Relaxed structures from a DFT study of a free-standing (001) film of 4 cation layers cut from polar orthorhombic (Pca21) HfO2; polar axis c, with 2 H2O taken up on each face and 1 × (H⁺ taken off on the positive face and H⁺ added on the negative face) per 26 Å² cell

They can include metastable forms, forms that only their symmetry keeps from distorting, and reference structures, such as a clean host or a free molecule. Many lattices were held, and may come from another functional. Learned potentials proposed many of the starting structures, and made any amorphous part.

A film (8 H, 8 Hf and 20 O atoms), relaxed in r2SCAN+rVV10:
36
Lattice="5.0147 0 0 0 5.2247 0 0 0 26.2" pbc="T T F"
H 2.388 1.227 6.989
O 2.141 1.403 7.9
O 2.849 3.995 7.92
H 3.577 4.659 7.935
H 1.008 2.565 8.123
O 0.419 3.225 8.57
O 4.613 0.649 8.704
Hf 3.635 2.365 9.174
Hf 1.343 5.018 9.159
O 2.256 1.231 10.395
O 2.705 3.826 10.438
O 4.585 1.956 11.091
O 0.387 4.538 11.052
Hf 3.667 0.153 11.666
Hf 1.328 2.772 11.696
O 2.291 1.355 12.953
O 2.715 3.976 12.962
O 4.634 0.653 13.52
O 0.38 3.266 13.539
Hf 3.682 2.415 14.19
Hf 1.324 5.036 14.198
O 2.267 1.219 15.509
O 2.729 3.819 15.488
O 4.671 1.858 16.005
O 0.288 4.454 15.972
Hf 3.659 0.165 16.72
Hf 1.34 2.8 16.678
O 2.263 4.342 17.929
O 2.696 1.748 17.988
H 4.161 2.564 18.335
H 1.544 4.91 18.276
O 4.896 0.177 18.469
O 0.058 2.91 18.516
H 4.954 3.9 18.719
H 2.329 1.597 18.864
H 4.622 0.717 19.211

A film (8 H, 8 Hf and 20 O atoms), relaxed in r2SCAN+rVV10:
36
Lattice="5.0147 0 0 0 5.2247 0 0 0 25.8" pbc="T T F"
H 2.392 1.247 6.98
O 2.148 1.42 7.893
O 2.857 4.01 7.913
H 3.585 4.675 7.929
H 1.016 2.582 8.122
O 0.427 3.241 8.571
O 4.62 0.665 8.708
Hf 3.641 2.383 9.17
Hf 1.353 5.036 9.155
O 2.263 1.251 10.385
O 2.715 3.844 10.429
O 4.59 1.976 11.097
O 0.4 4.557 11.053
Hf 3.675 0.168 11.66
Hf 1.338 2.789 11.693
O 2.298 1.362 12.93
O 2.728 3.985 12.946
O 4.638 0.658 13.533
O 0.4 3.281 13.555
Hf 3.688 2.43 14.179
Hf 1.345 5.049 14.194
O 2.303 1.247 15.451
O 2.761 3.864 15.465
O 4.687 1.891 16.01
O 0.39 4.519 16.06
Hf 3.667 0.182 16.659
Hf 1.372 2.787 16.709
O 2.369 1.338 17.92
O 2.823 3.934 17.954
H 4.437 3.193 18.409
O 0.362 2.969 18.542
O 4.72 0.476 18.634
H 0.121 1.4 18.722
H 2.624 1.592 18.809
H 2.536 4.231 18.82
H 0.358 4.995 18.777

A film (8 H, 8 Hf and 20 O atoms), relaxed in r2SCAN+rVV10:
36
Lattice="5.0147 0 0 0 5.2247 0 0 0 25.8" pbc="T T F"
H 2.386 1.239 6.984
O 2.142 1.414 7.897
O 2.85 4.005 7.917
H 3.578 4.67 7.933
H 1.01 2.576 8.125
O 0.421 3.235 8.574
O 4.614 0.659 8.708
Hf 3.635 2.376 9.173
Hf 1.346 5.03 9.159
O 2.257 1.245 10.389
O 2.707 3.838 10.434
O 4.584 1.968 11.097
O 0.392 4.552 11.059
Hf 3.667 0.163 11.665
Hf 1.33 2.783 11.696
O 2.291 1.359 12.936
O 2.72 3.978 12.952
O 4.627 0.657 13.538
O 0.387 3.272 13.557
Hf 3.677 2.425 14.189
Hf 1.333 5.043 14.194
O 2.286 1.239 15.462
O 2.745 3.857 15.471
O 4.665 1.886 16.04
O 0.365 4.513 16.035
Hf 3.65 0.169 16.668
Hf 1.353 2.794 16.714
O 2.359 1.346 17.944
O 2.76 3.949 17.957
H 4.394 3.017 18.405
O 0.341 3.053 18.535
O 4.732 0.333 18.643
H 0.366 1.058 18.727
H 0.162 4.656 18.744
H 2.654 1.617 18.816
H 2.456 4.261 18.812
